Relaxed surfaces of MgZr5Ru6 (P-3m1)

Miller indices refer to the conventional cell with roughly a = 4.6 Å, c = 11.2 Å. A slab's termination, or an adsorbate's site, needn't be the most stable one. Unless it was free, the lattice is the bulk crystal's, which may come from another functional.

A (0001) slab (1 Mg, 6 Ru and 5 Zr atoms), relaxed in r2SCAN with the first 4 atoms held:
12
Lattice="4.5813 0 0 -2.2907 3.9676 0 0 0 25.1714" pbc="T T F"
Zr 0 2.645 11.167
Ru 2.291 1.323 12.143
Zr 0 0 13.08
Ru 0 2.645 14.017
Mg 0 0 7.479
Ru 0 2.645 8.576
Zr 2.291 1.323 9.248
Ru 0 0 10.329
Zr 2.291 1.323 14.979
Ru 0 0 15.89
Zr 0 2.645 16.856
Ru 2.291 1.323 17.475

A (0001) slab (2 Mg, 12 Ru and 10 Zr atoms), relaxed in r2SCAN:
24
Lattice="4.5813 0 0 0 7.9351 0 0 0 26.1601" pbc="T T F"
Mg 0 7.899 7.493
Ru 0 2.534 8.62
Ru 2.291 6.677 8.598
Zr 2.291 1.35 9.27
Zr 0 5.277 9.269
Ru 2.291 3.986 10.283
Ru 0 7.922 10.311
Zr 0 2.637 11.171
Zr 2.291 6.62 11.153
Ru 2.291 1.319 12.133
Ru 0 5.29 12.116
Zr 2.291 3.973 13.075
Zr 0 7.93 13.085
Ru 0 2.649 14.027
Ru 2.291 6.612 14.044
Zr 2.291 1.33 14.989
Zr 0 5.283 15.007
Ru 2.291 3.981 15.849
Ru 0 7.917 15.877
Zr 0 2.618 16.89
Zr 2.291 6.626 16.891
Ru 2.291 1.433 17.54
Ru 0 5.226 17.562
Mg 2.291 4.003 18.668

A (11-20) slab (5 Mg, 30 Ru and 25 Zr atoms), relaxed in r2SCAN:
60
Lattice="7.9351 0 0 0 11.1601 0 0 0 24.1627" pbc="T T F"
Mg 0 0 7.397
Zr 2.667 3.705 7.476
Zr 0 5.58 7.481
Zr 5.268 7.456 7.476
Ru 2.695 1.086 7.605
Zr 5.269 1.725 7.588
Zr 2.666 9.435 7.588
Ru 5.241 10.074 7.605
Ru 0.1 2.879 7.657
Ru 5.318 4.647 7.684
Ru 2.617 6.513 7.684
Ru 7.835 8.281 7.657
Mg 3.968 0 9.816
Ru 6.596 0.971 9.783
Zr 1.325 1.742 9.772
Ru 3.96 2.774 9.791
Zr 6.623 3.686 9.791
Ru 1.321 4.637 9.797
Zr 3.968 5.58 9.787
Ru 6.614 6.523 9.797
Zr 1.312 7.474 9.791
Ru 3.975 8.386 9.791
Zr 6.61 9.418 9.772
Ru 1.339 10.19 9.783
Mg 0 0 12.081
Ru 2.653 0.983 12.081
Zr 5.298 1.729 12.081
Ru 0.005 2.799 12.081
Zr 2.641 3.664 12.081
Ru 5.286 4.634 12.081
Zr 0 5.58 12.081
Ru 2.649 6.526 12.081
Zr 5.294 7.496 12.081
Ru 7.93 8.362 12.081
Zr 2.637 9.431 12.081
Ru 5.282 10.177 12.081
Mg 3.968 0 14.347
Ru 6.596 0.971 14.379
Zr 1.325 1.742 14.391
Ru 3.96 2.774 14.372
Zr 6.623 3.686 14.372
Ru 1.321 4.637 14.366
Zr 3.968 5.58 14.375
Ru 6.614 6.523 14.366
Zr 1.312 7.474 14.372
Ru 3.975 8.386 14.372
Zr 6.61 9.418 14.391
Ru 1.339 10.19 14.379
Ru 0.1 2.879 16.506
Ru 5.318 4.647 16.479
Ru 2.617 6.513 16.479
Ru 7.835 8.281 16.506
Ru 2.695 1.086 16.558
Zr 5.269 1.725 16.574
Zr 2.666 9.435 16.574
Ru 5.241 10.074 16.558
Zr 2.667 3.705 16.687
Zr 0 5.58 16.682
Zr 5.268 7.456 16.687
Mg 0 0 16.766

A (01-14) slab (5 Mg, 30 Ru and 25 Zr atoms), relaxed in r2SCAN:
60
Lattice="4.5813 0 0 0 19.4013 0 0 0 24.3535" pbc="T T F"
Mg 2.291 9.687 7.511
Zr 2.291 3.208 7.554
Zr 2.291 6.483 7.583
Zr 2.291 16.124 7.641
Zr 2.291 19.359 7.6
Ru 0 11.32 7.735
Ru 0 1.585 7.772
Ru 0 4.824 7.761
Ru 0 8.044 7.764
Zr 2.291 12.867 7.797
Ru 0 14.561 7.778
Ru 0 17.73 7.78
Zr 0 9.761 9.771
Ru 2.291 1.593 9.891
Zr 0 3.208 9.883
Ru 2.291 4.827 9.867
Zr 0 6.476 9.865
Ru 2.291 8.04 9.902
Ru 2.291 11.296 9.946
Mg 0 12.917 9.935
Ru 2.291 14.562 9.855
Ru 2.291 17.775 9.868
Zr 0 19.355 9.924
Zr 0 16.084 9.983
Zr 2.291 9.721 12.136
Zr 2.291 13 12.08
Ru 0 17.801 12.142
Ru 0 1.621 12.17
Zr 2.291 3.19 12.218
Ru 0 4.829 12.188
Zr 2.291 6.455 12.177
Ru 0 8.081 12.165
Ru 0 11.29 12.184
Ru 0 14.511 12.212
Mg 2.291 16.156 12.177
Zr 2.291 19.312 12.273
Ru 2.291 1.614 14.407
Zr 0 12.957 14.429
Zr 0 16.227 14.371
Mg 0 19.395 14.419
Ru 2.291 4.87 14.452
Zr 0 6.434 14.488
Ru 2.291 8.083 14.486
Zr 0 9.702 14.471
Ru 2.291 11.318 14.462
Ru 2.291 14.537 14.486
Ru 2.291 17.75 14.498
Zr 0 3.15 14.582
Zr 2.291 0.044 16.557
Ru 0 1.591 16.619
Ru 0 4.867 16.589
Ru 0 8.087 16.593
Ru 0 11.325 16.581
Ru 0 14.581 16.573
Ru 0 17.75 16.575
Zr 2.291 16.188 16.712
Mg 2.291 3.223 16.842
Zr 2.291 6.427 16.771
Zr 2.291 9.702 16.799
Zr 2.291 12.953 16.753

A (10-10) slab (3 Mg, 18 Ru and 15 Zr atoms), relaxed in r2SCAN with the first 12 atoms held:
36
Lattice="4.5813 0 0 0 11.1601 0 0 0 25.5802" pbc="T T F"
Mg 2.291 0 11.468
Ru 2.291 2.809 11.468
Zr 2.291 5.58 11.468
Ru 2.291 8.351 11.468
Ru 0 0.989 12.79
Zr 0 3.667 12.79
Ru 0 6.517 12.79
Zr 0 9.437 12.79
Zr 2.291 1.723 14.113
Ru 2.291 4.643 14.113
Zr 2.291 7.494 14.113
Ru 2.291 10.171 14.113
Mg 0 0.041 7.495
Zr 0 5.596 7.571
Ru 0 2.966 7.727
Ru 0 8.249 7.785
Ru 2.291 0.91 8.848
Zr 2.291 3.624 8.766
Ru 2.291 6.445 8.838
Zr 2.291 9.363 8.842
Zr 0 1.745 10.136
Ru 0 4.66 10.146
Ru 0 10.204 10.147
Zr 0 7.471 10.178
Ru 0 2.768 15.424
Zr 0 5.58 15.439
Ru 0 8.363 15.429
Mg 0 11.145 15.395
Ru 2.291 1.048 16.766
Zr 2.291 3.764 16.815
Ru 2.291 6.644 16.75
Zr 2.291 9.449 16.778
Ru 0 4.531 17.818
Zr 0 1.819 17.922
Ru 0 10.035 17.888
Zr 0 7.54 18.006

A (11-21) slab (5 Mg, 30 Ru and 25 Zr atoms), relaxed in r2SCAN with the first 22 atoms held:
60
Lattice="7.9351 0 0 3.9676 11.3928 0 0 0 26.0207" pbc="T T F"
Ru 6.613 5.923 11.054
Zr 9.258 6.88 11.251
Ru 3.968 7.72 11.423
Zr 6.613 8.784 11.641
Ru 9.258 9.503 11.789
Mg 3.968 10.472 11.988
Ru 2.645 0.047 12.187
Zr 5.29 0.766 12.334
Ru 7.935 1.831 12.553
Zr 2.645 2.671 12.725
Ru 5.29 3.627 12.921
Zr 7.935 4.545 13.11
Ru 2.645 5.463 13.298
Zr 5.29 6.419 13.494
Ru 7.935 7.259 13.667
Zr 10.58 8.323 13.885
Ru 5.29 9.043 14.033
Mg 7.935 10.011 14.232
Ru 10.58 10.98 14.43
Zr 1.323 0.306 14.578
Ru 3.968 1.37 14.796
Zr 6.613 2.21 14.969
Mg 0.187 0.019 7.572
Ru 2.74 1.236 7.884
Zr 5.309 1.798 7.989
Ru 7.981 2.769 8.248
Zr 2.656 3.665 8.213
Ru 5.305 4.511 8.625
Zr 7.909 5.474 8.608
Ru 2.613 6.348 8.98
Zr 5.253 7.342 8.954
Ru 7.801 8.042 9.309
Zr 10.536 9.174 9.425
Ru 5.206 9.873 9.541
Mg 7.878 10.881 9.659
Ru 6.574 0.448 9.887
Zr 1.337 1.245 10.102
Ru 3.985 2.255 10.332
Zr 6.635 3.151 10.518
Ru 9.257 4.088 10.69
Zr 3.97 5.004 10.864
Ru 1.317 3.161 15.149
Zr 3.965 4.085 15.344
Ru 6.603 5.008 15.519
Zr 9.232 5.931 15.698
Ru 3.955 6.838 15.891
Zr 6.622 7.866 16.158
Ru 9.309 8.624 16.276
Mg 4.024 9.611 16.542
Ru 6.712 10.664 16.645
Zr 9.279 11.273 16.818
Ru 8.051 1.04 16.903
Zr 2.671 1.776 17.243
Ru 5.312 2.723 17.227
Zr 7.933 3.621 17.622
Ru 2.607 4.606 17.598
Ru 7.818 6.219 17.933
Zr 5.223 5.401 17.999
Zr 2.655 7.35 18.194
Ru 5.17 7.856 18.329

A (10-11) slab (6 Mg, 36 Ru and 30 Zr atoms), relaxed in r2SCAN:
72
Lattice="4.5813 0 0 0 23.6888 0 0 0 26.215" pbc="T T F"
Mg 0 0.16 7.526
Ru 2.291 4.963 8.115
Ru 0 16.721 8.091
Zr 2.291 21.716 8.245
Zr 0 10 8.343
Ru 0 2.633 8.682
Ru 2.291 14.317 8.749
Zr 2.291 7.466 8.8
Zr 0 19.226 8.752
Ru 2.291 0.411 9.022
Ru 0 12.239 9.223
Zr 0 5.276 9.309
Zr 2.291 17.022 9.255
Ru 0 21.872 9.545
Ru 2.291 10.012 9.672
Zr 2.291 3.029 9.951
Zr 0 14.857 9.987
Ru 0 7.928 10.223
Ru 2.291 19.733 10.154
Zr 0 0.783 10.569
Zr 2.291 12.581 10.639
Ru 0 17.561 10.908
Ru 2.291 5.753 10.95
Mg 2.291 22.38 11.219
Mg 0 10.509 11.348
Ru 0 3.513 11.563
Ru 2.291 15.334 11.575
Zr 0 20.301 11.839
Zr 2.291 8.457 11.936
Ru 2.291 1.304 12.17
Ru 0 13.124 12.252
Zr 2.291 18.008 12.437
Zr 0 6.173 12.491
Ru 0 22.851 12.784
Ru 2.291 10.995 12.903
Zr 2.291 3.929 13.108
Zr 0 15.773 13.108
Ru 2.291 20.551 13.312
Ru 0 8.695 13.431
Zr 0 1.684 13.724
Zr 2.291 13.538 13.778
Ru 2.291 6.553 14.045
Ru 0 18.422 13.963
Zr 2.291 23.089 14.279
Zr 0 11.245 14.376
Ru 2.291 16.212 14.64
Ru 0 4.345 14.652
Mg 0 21.037 14.867
Mg 2.291 9.166 14.996
Ru 2.291 2.104 15.265
Ru 0 13.985 15.307
Zr 0 7.074 15.646
Zr 2.291 18.965 15.576
Ru 0 23.618 15.992
Ru 2.291 11.813 16.061
Zr 0 16.689 16.228
Zr 2.291 4.828 16.264
Ru 2.291 21.534 16.543
Ru 0 9.674 16.67
Zr 0 2.581 16.906
Zr 2.291 14.525 16.96
Ru 0 19.307 16.992
Ru 2.291 7.446 17.193
Zr 2.291 0.392 17.415
Ru 0 5.224 17.533
Zr 0 12.32 17.463
Ru 2.291 17.229 17.466
Zr 0 21.546 17.872
Zr 2.291 9.83 17.97
Ru 2.291 2.894 18.1
Ru 0 14.826 18.124
Mg 0 7.697 18.689

A (01-13) slab (8 Mg, 48 Ru and 40 Zr atoms), relaxed in r2SCAN:
96
Lattice="4.5813 0 0 0 32.6326 0 0 0 25.855" pbc="T T F"
Mg 0 32.566 7.552
Ru 2.291 1.656 7.892
Ru 0 18.152 7.902
Zr 0 3.128 8.156
Zr 2.291 19.461 8.18
Ru 2.291 4.816 8.377
Zr 0 6.386 8.442
Ru 0 21.128 8.379
Zr 2.291 22.72 8.424
Ru 2.291 7.961 8.799
Zr 0 9.602 8.843
Ru 0 24.289 8.786
Zr 2.291 25.951 8.832
Ru 0 27.534 9.231
Zr 2.291 29.219 9.215
Ru 2.291 11.188 9.252
Zr 0 12.841 9.272
Zr 0 16.154 9.639
Ru 0 30.724 9.619
Ru 2.291 14.405 9.663
Zr 2.291 32.441 9.691
Ru 0 1.291 10.049
Ru 2.291 17.603 10.031
Mg 2.291 2.896 10.293
Mg 0 19.235 10.312
Ru 0 4.537 10.422
Ru 2.291 20.863 10.42
Zr 0 22.357 10.741
Zr 2.291 6.022 10.755
Ru 0 7.709 10.869
Ru 2.291 24.038 10.85
Zr 2.291 9.269 11.14
Zr 0 25.597 11.123
Ru 0 10.887 11.345
Ru 2.291 27.211 11.318
Zr 0 28.809 11.537
Zr 2.291 12.496 11.561
Ru 0 14.084 11.768
Ru 2.291 30.393 11.767
Zr 2.291 15.705 11.973
Zr 0 32.025 12.007
Ru 0 17.267 12.229
Ru 2.291 0.952 12.267
Zr 0 2.665 12.414
Zr 2.291 18.984 12.405
Ru 2.291 4.15 12.747
Ru 0 20.475 12.74
Mg 0 5.783 12.932
Mg 2.291 22.111 12.923
Ru 2.291 7.418 13.115
Ru 0 23.744 13.108
Zr 2.291 25.229 13.441
Zr 0 8.909 13.45
Ru 2.291 10.627 13.626
Ru 0 26.941 13.588
Zr 2.291 28.502 13.848
Zr 0 12.189 13.882
Ru 2.291 13.809 14.087
Ru 0 30.134 14.088
Zr 0 15.397 14.294
Zr 2.291 31.717 14.318
Ru 0 0.682 14.537
Ru 2.291 17.006 14.51
Zr 2.291 2.297 14.732
Zr 0 18.624 14.715
Ru 0 3.856 15.005
Ru 2.291 20.185 14.986
Zr 2.291 5.537 15.114
Zr 0 21.871 15.1
Ru 0 7.031 15.435
Ru 2.291 23.357 15.433
Mg 2.291 8.659 15.543
Mg 0 24.998 15.562
Ru 0 10.291 15.824
Ru 2.291 26.603 15.806
Zr 2.291 11.74 16.216
Ru 0 13.489 16.192
Zr 0 28.086 16.164
Ru 2.291 29.802 16.236
Ru 2.291 0.359 16.624
Zr 2.291 15.053 16.583
Ru 0 16.705 16.603
Zr 0 31.308 16.64
Zr 0 1.943 17.023
Zr 2.291 18.292 17.012
Ru 2.291 3.605 17.069
Ru 0 19.933 17.056
Zr 0 5.173 17.431
Zr 2.291 21.508 17.413
Ru 2.291 6.766 17.476
Ru 0 23.078 17.478
Zr 0 8.432 17.675
Zr 2.291 24.765 17.699
Ru 2.291 9.742 17.953
Ru 0 26.237 17.963
Mg 2.291 27.96 18.303

A (12-34) slab (8 Mg, 48 Ru and 40 Zr atoms), relaxed in r2SCAN:
96
Lattice="12.1211 0 0 -5.1948 12.67 0 0 0 24.3762" pbc="T T F"
Mg 7.758 10.556 7.554
Zr -0.826 2.026 7.679
Zr 4.364 4.183 7.656
Zr -2.57 6.385 7.658
Zr 2.628 8.545 7.679
Ru -1.503 11.741 7.691
Zr 0.859 12.59 7.737
Ru 8.705 1.124 7.849
Ru 6.817 5.179 7.819
Ru -0.124 7.384 7.843
Ru 5.101 9.409 7.792
Ru 1.675 3.026 7.86
Zr 0.071 4.924 8.786
Zr 5.256 7.084 8.78
Zr -1.697 9.303 8.818
Ru 6.092 12.403 8.844
Zr 1.816 0.596 8.933
Ru 4.413 1.786 8.91
Zr 7.015 2.795 8.856
Ru 9.617 3.887 8.887
Ru 2.688 6.021 8.884
Ru 7.899 8.064 8.885
Ru 0.892 10.196 8.926
Mg 3.495 11.283 8.858
Zr 6.046 9.962 10.136
Ru 6.927 0.362 10.194
Ru -0.023 2.447 10.213
Zr 2.577 3.465 10.245
Ru 5.169 4.54 10.21
Zr 7.762 5.614 10.217
Ru -1.76 6.676 10.203
Zr 0.829 7.751 10.225
Ru 3.431 8.807 10.199
Ru -3.443 10.876 10.202
Zr 9.518 1.289 10.291
Mg -0.854 11.968 10.276
Ru 2.59 1.101 11.504
Ru 7.784 3.18 11.528
Zr 10.396 4.19 11.504
Ru 0.849 5.268 11.511
Zr 3.493 6.344 11.475
Ru 6.051 7.403 11.5
Zr -3.458 8.49 11.463
Ru -0.875 9.471 11.521
Zr 1.751 10.668 11.462
Ru 4.321 11.559 11.549
Mg -5.188 12.669 11.494
Zr 5.215 2.017 11.568
Ru 10.398 1.821 12.827
Ru 6.935 10.2 12.848
Zr -2.618 11.363 12.808
Mg 7.785 0.711 12.882
Zr 0.846 2.712 12.914
Ru 3.472 3.909 12.856
Zr 6.056 4.89 12.914
Ru 8.668 5.977 12.877
Zr -0.895 7.036 12.902
Ru 1.749 8.112 12.865
Zr 4.322 9.19 12.872
Ru 0.007 12.279 12.872
Mg 3.451 1.412 14.1
Zr 0.02 9.915 14.131
Zr 5.201 12.091 14.085
Ru 0.865 0.348 14.182
Ru 6.04 2.504 14.174
Zr 8.673 3.418 14.24
Ru -0.834 4.573 14.177
Zr 1.769 5.629 14.151
Ru 4.357 6.704 14.173
Zr 6.957 7.766 14.159
Ru -2.572 8.84 14.167
Ru 2.62 10.933 14.163
Zr 5.976 0.114 15.443
Ru 1.705 3.184 15.45
Ru 8.627 0.977 15.532
Mg 11.223 2.097 15.519
Ru 6.819 5.316 15.491
Ru -0.09 7.359 15.492
Ru 5.101 9.493 15.489
Zr 7.704 10.585 15.52
Ru -1.816 11.594 15.466
Zr 4.294 4.077 15.558
Zr 9.463 6.296 15.596
Zr 2.526 8.456 15.59
Ru 2.721 5.996 16.533
Ru 0.922 10.354 16.516
Ru 6.013 12.256 16.527
Zr 1.738 0.79 16.639
Ru 9.618 3.971 16.584
Ru 7.902 8.201 16.557
Ru 4.1 1.639 16.685
Zr -0.031 4.835 16.697
Zr 5.168 6.995 16.718
Zr -1.767 9.197 16.72
Zr 3.423 11.354 16.698
Mg 6.96 2.824 16.822

A (01-11) slab (6 Mg, 36 Ru and 30 Zr atoms), relaxed in r2SCAN with the first 30 atoms held:
72
Lattice="9.1627 0 0 -2.2907 11.8444 0 0 0 26.237" pbc="T T F"
Ru 0 2.704 11.238
Ru 4.581 2.704 11.238
Ru 2.291 6.59 11.26
Ru 6.872 6.59 11.26
Ru 0 10.527 11.264
Ru 4.581 10.527 11.264
Zr 0 0.149 12.147
Zr 4.581 0.149 12.147
Zr 2.291 3.838 12.239
Zr 6.872 3.838 12.239
Zr 0 7.916 12.193
Zr 4.581 7.916 12.193
Ru 2.291 1.283 13.147
Ru 6.872 1.283 13.147
Ru 0 5.305 13.121
Ru 4.581 5.305 13.121
Ru 2.291 9.242 13.125
Ru 6.872 9.242 13.125
Zr 0 10.605 14.044
Zr 4.581 10.605 14.044
Mg 0 2.658 14.062
Mg 4.581 2.658 14.062
Zr 2.291 6.556 14.08
Zr 6.872 6.556 14.08
Ru 0 0.011 15.003
Ru 4.581 0.011 15.003
Ru 2.291 4.033 14.977
Ru 6.872 4.033 14.977
Ru 0 7.919 14.999
Ru 4.581 7.919 14.999
Ru 2.289 1.792 7.907
Ru 2.349 9.205 7.909
Ru 6.827 9.183 7.917
Zr 2.284 6.542 8.508
Zr 6.877 6.576 8.484
Zr 0 10.64 8.501
Zr 4.58 10.647 8.5
Zr -0.088 2.507 8.582
Zr 4.671 2.505 8.583
Ru 0.027 0.018 9.412
Ru 4.555 0.014 9.418
Ru 0.008 7.847 9.412
Ru 4.573 7.855 9.422
Ru 2.291 3.976 9.462
Ru 6.871 4.032 9.493
Zr -0.002 5.242 10.299
Zr 4.583 5.245 10.289
Mg 2.29 1.332 10.418
Mg 6.873 1.322 10.352
Zr 2.292 9.243 10.354
Zr 6.872 9.243 10.356
Zr 2.278 1.472 15.887
Zr 6.882 1.462 15.899
Zr 6.853 9.248 15.919
Zr 2.311 9.253 15.92
Zr -0.002 5.188 15.97
Zr 4.583 5.151 16.01
Ru 4.579 2.53 16.806
Ru 2.311 6.61 16.818
Ru 6.85 6.61 16.818
Ru -0.004 10.646 16.826
Ru 4.585 10.662 16.797
Ru 0 2.564 16.862
Zr 0.016 0.104 17.733
Zr 4.559 0.128 17.714
Zr 4.579 7.818 17.783
Zr 0.005 7.959 17.789
Mg 2.335 3.967 17.86
Mg 6.82 3.965 17.86
Ru -0.013 5.628 18.398
Ru 2.529 9.394 18.372
Ru 6.659 9.39 18.373

A (01-12) slab (4 Mg, 24 Ru and 20 Zr atoms), relaxed in r2SCAN:
48
Lattice="4.5813 0 0 0 13.6936 0 0 0 27.912" pbc="T T F"
Ru 0 6.937 7.789
Zr 2.291 8.379 8.118
Zr 0 1.334 8.228
Ru 0 9.839 8.722
Ru 2.291 2.837 8.759
Mg 2.291 11.513 8.933
Zr 0 4.549 9.022
Ru 2.291 6.05 9.627
Ru 0 13.013 9.647
Zr 0 7.616 10.213
Zr 2.291 0.634 10.303
Ru 0 2.259 10.728
Ru 2.291 9.108 10.723
Zr 2.291 3.744 11.249
Zr 0 10.759 11.151
Ru 0 5.284 11.78
Ru 2.291 12.101 11.836
Zr 2.291 6.829 12.344
Mg 0 13.688 12.36
Ru 2.291 1.572 12.858
Ru 0 8.381 12.889
Zr 2.291 9.946 13.388
Zr 0 2.938 13.495
Ru 2.291 4.59 13.943
Ru 0 11.403 13.969
Zr 2.291 13.055 14.417
Zr 0 6.047 14.524
Ru 2.291 7.612 15.023
Ru 0 0.727 15.054
Mg 2.291 2.305 15.552
Zr 0 9.164 15.568
Ru 0 3.892 16.076
Ru 2.291 10.709 16.132
Zr 0 12.249 16.663
Zr 2.291 5.234 16.761
Ru 2.291 0.04 17.184
Ru 0 6.884 17.189
Zr 0 1.665 17.609
Zr 2.291 8.377 17.699
Ru 2.291 2.98 18.265
Ru 0 9.943 18.285
Zr 2.291 11.443 18.89
Mg 0 4.479 18.979
Ru 2.291 6.154 19.19
Ru 0 13.156 19.153
Zr 2.291 0.965 19.684
Zr 0 7.613 19.794
Ru 2.291 9.056 20.123

A (11-22) slab (5 Mg, 30 Ru and 25 Zr atoms), relaxed in r2SCAN with the first 22 atoms held:
60
Lattice="7.9351 0 0 0 12.0639 0 0 0 25.5757" pbc="T T F"
Ru 1.323 3.425 11.007
Ru 5.29 9.409 10.987
Zr 3.968 4.292 11.363
Mg 0 10.324 11.363
Ru 6.613 5.159 11.718
Ru 2.645 11.239 11.738
Zr 5.29 11.918 12.017
Zr 1.323 6.062 12.089
Ru 0 0.859 12.429
Ru 3.968 6.856 12.415
Zr 2.645 1.652 12.755
Zr 6.613 7.86 12.828
Ru 5.29 2.555 13.126
Ru 1.323 8.54 13.106
Zr 0 3.422 13.482
Mg 3.968 9.454 13.482
Ru 2.645 4.289 13.838
Ru 6.613 10.369 13.857
Zr 1.323 11.048 14.136
Zr 5.29 5.192 14.208
Ru 0 5.986 14.534
Ru 3.968 12.053 14.548
Ru 2.719 1.141 7.737
Zr 5.23 1.631 7.948
Zr 1.447 7.816 7.98
Ru 0.06 2.607 8.422
Zr 2.651 3.513 8.489
Ru 3.871 8.601 8.469
Zr 6.573 9.637 8.651
Ru 1.227 10.119 8.86
Ru 5.249 4.162 9.03
Zr 7.865 5.093 9.244
Mg 3.894 11.195 9.208
Ru 6.549 0.015 9.611
Ru 2.553 6.046 9.617
Zr 1.302 0.74 9.893
Zr 5.223 6.882 9.873
Ru 7.899 7.733 10.232
Ru 3.958 1.698 10.316
Zr 6.608 2.526 10.691
Zr 2.64 8.729 10.757
Zr 6.616 0.803 14.846
Zr 2.653 6.981 14.948
Ru 1.329 1.671 15.209
Ru 5.348 7.71 15.28
Zr 4.012 2.552 15.685
Mg 0.038 8.612 15.656
Ru 6.701 3.44 15.937
Ru 2.705 9.535 15.982
Zr 5.326 10.258 16.23
Zr 1.397 4.314 16.372
Ru 4.081 5.216 16.543
Ru 0.091 11.344 16.54
Zr 6.639 6.016 16.959
Zr 2.646 11.924 17.035
Ru 5.27 0.692 17.111
Ru 1.282 6.716 17.125
Zr 0.007 1.691 17.617
Mg 3.85 7.725 17.67
Ru 2.461 2.333 17.806

A (10-12) slab (4 Mg, 24 Ru and 20 Zr atoms), relaxed in r2SCAN:
48
Lattice="4.5813 0 0 0 13.6936 0 0 0 27.9261" pbc="T T F"
Ru 2.291 0.037 7.834
Ru 0 11.499 7.821
Ru 2.291 4.66 7.861
Zr 2.291 2.272 9.049
Zr 2.291 11.303 9.012
Zr 0 4.585 9.12
Mg 0 9.139 9.12
Zr 0 13.672 9.064
Zr 2.291 6.834 9.239
Ru 0 2.316 10.725
Ru 0 6.78 10.657
Ru 2.291 9.102 10.744
Ru 2.291 4.553 10.768
Ru 0 11.368 10.761
Ru 2.291 13.665 10.768
Zr 0 8.991 12.262
Zr 2.291 11.323 12.309
Zr 0 13.639 12.332
Zr 2.291 2.273 12.36
Zr 0 4.626 12.426
Mg 2.291 6.803 12.357
Ru 2.291 4.458 13.934
Ru 0 2.216 13.953
Ru 0 6.836 13.992
Ru 2.291 9.078 13.973
Ru 0 11.341 13.951
Ru 2.291 13.646 13.975
Zr 2.291 6.667 15.5
Mg 0 4.49 15.569
Zr 0 9.02 15.566
Zr 2.291 11.348 15.594
Zr 0 13.664 15.617
Zr 2.291 2.302 15.664
Ru 0 2.192 17.182
Ru 0 6.741 17.158
Ru 2.291 8.977 17.201
Ru 0 11.322 17.158
Ru 2.291 13.619 17.165
Ru 2.291 4.513 17.269
Zr 0 4.459 18.687
Mg 2.291 2.155 18.806
Zr 2.291 6.708 18.806
Zr 0 9.022 18.877
Zr 2.291 11.315 18.862
Zr 0 13.684 18.914
Ru 0 6.633 20.065
Ru 0 11.256 20.092
Ru 2.291 13.488 20.105

A (20-21) slab (6 Mg, 36 Ru and 30 Zr atoms), relaxed in r2SCAN with the first 30 atoms held:
72
Lattice="4.5813 0 0 2.2907 22.6701 0 0 0 27.1799" pbc="T T F"
Zr 2.291 0.539 11.358
Zr 4.581 8.366 11.406
Zr 2.291 15.787 11.382
Ru 2.291 3.414 11.869
Ru 4.581 11.035 11.881
Ru 2.291 18.516 11.867
Zr 4.581 13.672 12.35
Zr 2.291 6.221 12.368
Mg 2.291 21.281 12.359
Ru 2.291 8.857 12.837
Ru 4.581 16.478 12.848
Ru 4.581 1.377 12.851
Zr 4.581 4.105 13.335
Zr 2.291 11.527 13.311
Zr 4.581 19.354 13.359
Ru 4.581 6.833 13.82
Ru 2.291 14.402 13.823
Ru 4.581 22.023 13.834
Zr 2.291 1.99 14.303
Mg 4.581 9.599 14.312
Zr 2.291 17.208 14.321
Ru 2.291 4.796 14.802
Ru 4.581 12.365 14.804
Ru 2.291 19.845 14.79
Zr 2.291 7.671 15.313
Zr 4.581 15.093 15.289
Zr 2.291 22.515 15.265
Ru 4.581 2.72 15.776
Ru 2.291 10.341 15.787
Ru 4.581 17.821 15.774
Zr 2.291 9.202 7.677
Ru 4.581 4.254 8.241
Ru 2.291 11.842 8.2
Zr 4.581 6.831 8.494
Zr 2.291 14.368 8.506
Mg 4.581 22.068 8.515
Ru 4.581 9.498 8.916
Ru 2.291 2.074 9.173
Ru 2.291 17.145 9.206
Zr 2.291 4.769 9.384
Zr 4.581 12.232 9.365
Zr 2.291 19.977 9.539
Ru 2.291 7.568 9.812
Ru 4.581 14.986 9.9
Ru 2.291 22.61 9.912
Zr 4.581 17.807 10.341
Zr 4.581 2.648 10.366
Mg 2.291 10.319 10.476
Ru 4.581 20.499 10.834
Ru 4.581 5.526 10.902
Ru 2.291 13.055 10.895
Zr 2.291 13.006 16.229
Mg 4.581 20.578 16.203
Zr 4.581 5.565 16.31
Ru 4.581 8.228 16.742
Ru 2.291 15.773 16.752
Ru 2.291 0.666 16.854
Zr 4.581 10.92 17.211
Zr 2.291 3.448 17.295
Zr 2.291 18.648 17.276
Ru 2.291 6.145 17.509
Ru 4.581 13.808 17.749
Ru 2.291 21.359 17.752
Zr 4.581 1.377 18.177
Mg 2.291 8.889 18.199
Zr 4.581 16.497 18.247
Ru 4.581 3.947 18.443
Ru 2.291 11.814 18.446
Ru 4.581 19.258 18.598
Zr 2.291 14.421 19.133
Zr 4.581 21.618 19.063
Ru 2.291 17.054 19.396
